Relaxed structures from a DFT study of Mn substituting for Al at the (112)[1-10] symmetric tilt grain boundary in θ-CuAl2

They can include metastable forms and reference structures, such as a clean host or a free molecule. Learned potentials proposed many of the starting structures, and made any amorphous part.

A bicrystal and its third vector (Al91Cu46Mn, net moment 3.7 μB), relaxed in r2SCAN:
138
Lattice="8.4873 4.8752 0.0085 0 9.7504 0.0122 0.0067 0.0302 24.1249" pbc="T T T"
Cu 2.202 10.494 0.029
Al 5.259 6.222 0.241
Cu 5.403 8.664 0.208
Al 5.378 11.353 0.302
Al 1.019 3.473 0.855
Al 1.045 8.436 1.061
Cu 7.333 7.249 1.546
Cu 3.236 2.313 1.649
Cu 3.237 7.187 1.643
Cu 7.443 12.097 1.564
Al 6.684 4.681 1.798
Al 3.843 9.618 1.833
Al 6.832 9.658 1.844
Al 3.94 4.651 1.851
Al 1.083 1.123 2.41
Al 1.131 5.887 2.396
Al 5.321 7.294 3.09
Al 5.344 12.131 3.078
Cu 7.453 6.047 3.745
Al 2.421 3.539 3.829
Cu 3.23 6.005 3.817
Al 2.443 8.409 3.83
Al 8.252 8.434 3.789
Cu 3.219 10.9 3.834
Cu 7.49 10.936 3.797
Al 8.258 13.336 3.773
Al 5.352 4.738 4.464
Al 5.348 9.62 4.466
Al 1.095 1.232 5.23
Al 1.118 6.101 5.23
Al 3.993 2.381 5.909
Cu 3.227 4.811 5.911
Cu 7.475 4.852 5.851
Al 3.997 7.254 5.899
Al 6.709 7.286 5.864
Cu 3.226 9.697 5.904
Cu 7.469 9.728 5.866
Al 6.7 12.171 5.873
Al 1.1 3.584 6.541
Al 1.105 8.454 6.528
Al 5.353 4.908 7.285
Al 5.35 9.794 7.301
Al 8.268 6.144 7.935
Cu 7.478 8.54 7.944
Al 8.285 11.034 7.918
Cu 3.219 3.628 8.008
Al 2.455 6.077 7.997
Cu 3.233 8.492 7.991
Al 2.447 10.956 7.992
Cu 7.481 13.406 7.953
Al 5.347 7.248 8.616
Al 5.351 12.148 8.639
Al 1.11 8.698 9.321
Al 1.086 3.731 9.364
Al 6.739 4.978 9.864
Al 6.793 9.917 9.861
Al 3.969 9.716 10.005
Cu 3.204 2.37 10.128
Al 3.855 4.806 10.107
Cu 3.19 7.279 10.127
Cu 7.403 7.377 10.124
Cu 7.419 12.309 10.218
Al 1.027 6.143 10.805
Al 1.11 1.429 11.077
Al 5.369 6.624 11.418
Al 5.251 11.62 11.412
Al 0.231 8.776 11.863
Al 8.382 8.758 11.889
Cu 5.863 9.1 11.907
Cu 6.313 4.151 12.126
Cu 3.09 5.996 12.287
Al 3.258 8.438 12.307
Al 3.078 3.321 12.37
Mn 7.478 11.156 12.817
Al 7.425 6.185 13.247
Cu 1.028 2.55 13.622
Cu 1.214 7.456 13.63
Cu 5.262 7.478 13.719
Cu 5.202 12.381 13.726
Al 1.496 5.019 13.784
Al 4.635 5.053 13.904
Al 1.839 9.994 13.862
Al 4.599 10.029 13.885
Al 7.347 8.858 14.427
Al 7.419 13.423 14.454
Al 3.13 2.548 15.137
Al 3.19 7.385 15.166
Al 0.245 1.347 15.836
Cu 1.01 3.762 15.832
Al 0.258 6.257 15.822
Cu 1.056 8.644 15.814
Cu 5.267 3.788 15.902
Al 6.053 6.272 15.898
Cu 5.273 8.682 15.875
Al 6.071 11.157 15.872
Al 3.14 5.061 16.526
Al 3.154 9.948 16.526
Al 7.388 8.594 17.265
Al 7.403 13.477 17.272
Al 1.787 2.528 17.915
Cu 1.024 4.97 17.913
Al 1.793 7.404 17.919
Cu 1.028 9.84 17.907
Cu 5.269 4.991 17.968
Al 4.506 7.439 17.955
Cu 5.275 9.882 17.966
Al 4.494 12.308 17.965
Al 7.398 6.244 18.575
Al 7.399 11.121 18.577
Al 3.146 9.784 19.344
Al 3.145 4.906 19.352
Cu 1.018 1.292 20.001
Al 0.218 3.671 19.974
Al 6.054 3.739 20.04
Cu 1.018 6.17 19.996
Cu 5.274 6.206 20.043
Al 0.231 8.556 19.982
Al 6.047 8.622 20.051
Cu 5.274 11.07 20.059
Al 3.14 2.557 20.679
Al 3.147 7.445 20.674
Al 7.399 5.997 21.368
Al 7.413 10.984 21.389
Al 1.738 4.807 21.896
Al 1.766 9.718 21.912
Al 4.561 4.993 22.075
Cu 1.092 7.31 22.225
Cu 5.296 7.42 22.178
Al 4.625 9.903 22.159
Cu 5.294 12.33 22.174
Cu 1.088 2.405 22.276
Al 7.455 8.542 22.795
Al 7.375 13.298 23.079
Al 3.253 3.108 23.444
Al 3.157 8.046 23.449
Al 8.27 5.918 23.903
Al 8.483 10.795 23.926
Cu 2.517 5.582 24.047
